Relaxed structures from a DFT study of N2 adsorbed on W(110)

They can include metastable forms and reference structures, such as a clean host or a free molecule. Learned potentials proposed many of the starting structures, and made any amorphous part.

A slab (N2W64), relaxed in rev-vdW-DF2 with the first 32 atoms held:
66
Lattice="10.9878 0 0 -3.6626 10.3594 0 0 0 22.5" pbc="T T F"
W 0 0 6
W 2.747 0 6
W 5.494 0 6
W 8.241 0 6
W -0.916 2.59 6
W 1.831 2.59 6
W 4.578 2.59 6
W 7.325 2.59 6
W -1.831 5.18 6
W 0.916 5.18 6
W 3.663 5.18 6
W 6.41 5.18 6
W -2.747 7.769 6
W 0 7.769 6
W 2.747 7.769 6
W 5.494 7.769 6
W 0.916 1.295 8.243
W 3.663 1.295 8.243
W 6.41 1.295 8.243
W 9.156 1.295 8.243
W 0 3.885 8.243
W 2.747 3.885 8.243
W 5.494 3.885 8.243
W 8.241 3.885 8.243
W -0.916 6.475 8.243
W 1.831 6.475 8.243
W 4.578 6.475 8.243
W 7.325 6.475 8.243
W -1.831 9.064 8.243
W 0.916 9.064 8.243
W 3.663 9.064 8.243
W 6.41 9.064 8.243
W 2.747 0 10.487
W 8.241 0 10.49
W 10.98 0.007 10.505
W -0.905 2.604 10.465
W 1.837 2.587 10.491
W 4.584 2.586 10.489
W 7.335 2.585 10.505
W 0.916 5.179 10.496
W 3.668 5.175 10.491
W 6.41 5.179 10.486
W 9.152 5.183 10.491
W -0.005 7.772 10.491
W 2.736 7.754 10.465
W 5.485 7.774 10.505
W 8.235 7.773 10.489
W 1.839 10.352 10.505
W -0.006 3.875 12.647
W 1.838 6.483 12.647
W 0.95 1.307 12.651
W 3.666 1.289 12.663
W 6.371 1.321 12.713
W 9.195 1.349 12.666
W 2.747 3.885 12.659
W 5.5 3.883 12.663
W 8.242 3.92 12.65
W 4.578 6.438 12.65
W -0.914 6.474 12.659
W 7.32 6.475 12.663
W 3.624 9.009 12.666
W 6.45 9.037 12.713
W -1.834 9.069 12.663
W 0.882 9.051 12.651
N 7.697 0.39 13.993
N 5.125 9.967 13.99

A slab (N2W64), relaxed in rev-vdW-DF2 with the first 32 atoms held:
66
Lattice="10.9878 0 0 -3.6626 10.3594 0 0 0 22.5" pbc="T T F"
W 0 0 6
W 2.747 0 6
W 5.494 0 6
W 8.241 0 6
W -0.916 2.59 6
W 1.831 2.59 6
W 4.578 2.59 6
W 7.325 2.59 6
W -1.831 5.18 6
W 0.916 5.18 6
W 3.663 5.18 6
W 6.41 5.18 6
W -2.747 7.769 6
W 0 7.769 6
W 2.747 7.769 6
W 5.494 7.769 6
W 0.916 1.295 8.243
W 3.663 1.295 8.243
W 6.41 1.295 8.243
W 9.156 1.295 8.243
W 0 3.885 8.243
W 2.747 3.885 8.243
W 5.494 3.885 8.243
W 8.241 3.885 8.243
W -0.916 6.475 8.243
W 1.831 6.475 8.243
W 4.578 6.475 8.243
W 7.325 6.475 8.243
W -1.831 9.064 8.243
W 0.916 9.064 8.243
W 3.663 9.064 8.243
W 6.41 9.064 8.243
W 8.243 0 10.491
W 10.982 0.001 10.508
W 1.83 2.583 10.5
W 4.579 2.591 10.487
W 7.328 2.591 10.488
W 10.065 2.597 10.485
W -1.831 5.181 10.489
W 0.916 5.177 10.495
W 3.665 5.176 10.494
W 6.414 5.183 10.486
W -2.749 7.773 10.489
W -0.002 7.769 10.487
W 2.733 7.76 10.464
W 5.484 7.771 10.492
W -0.911 10.356 10.482
W 1.836 10.352 10.493
W 0.952 1.301 12.649
W 6.355 1.347 12.644
W 1.84 6.488 12.645
W 4.584 6.458 12.634
W 3.667 1.298 12.662
W 9.142 1.325 12.728
W -0.007 3.89 12.654
W 2.743 3.893 12.658
W 5.498 3.885 12.661
W 8.248 3.863 12.657
W -0.913 6.474 12.655
W 7.327 6.487 12.655
W 6.511 9.038 12.717
W -1.774 9.07 12.659
W 0.929 9.077 12.659
W 3.668 9.083 12.713
N 4.921 9.864 14.014
N 9.724 0.027 14.377
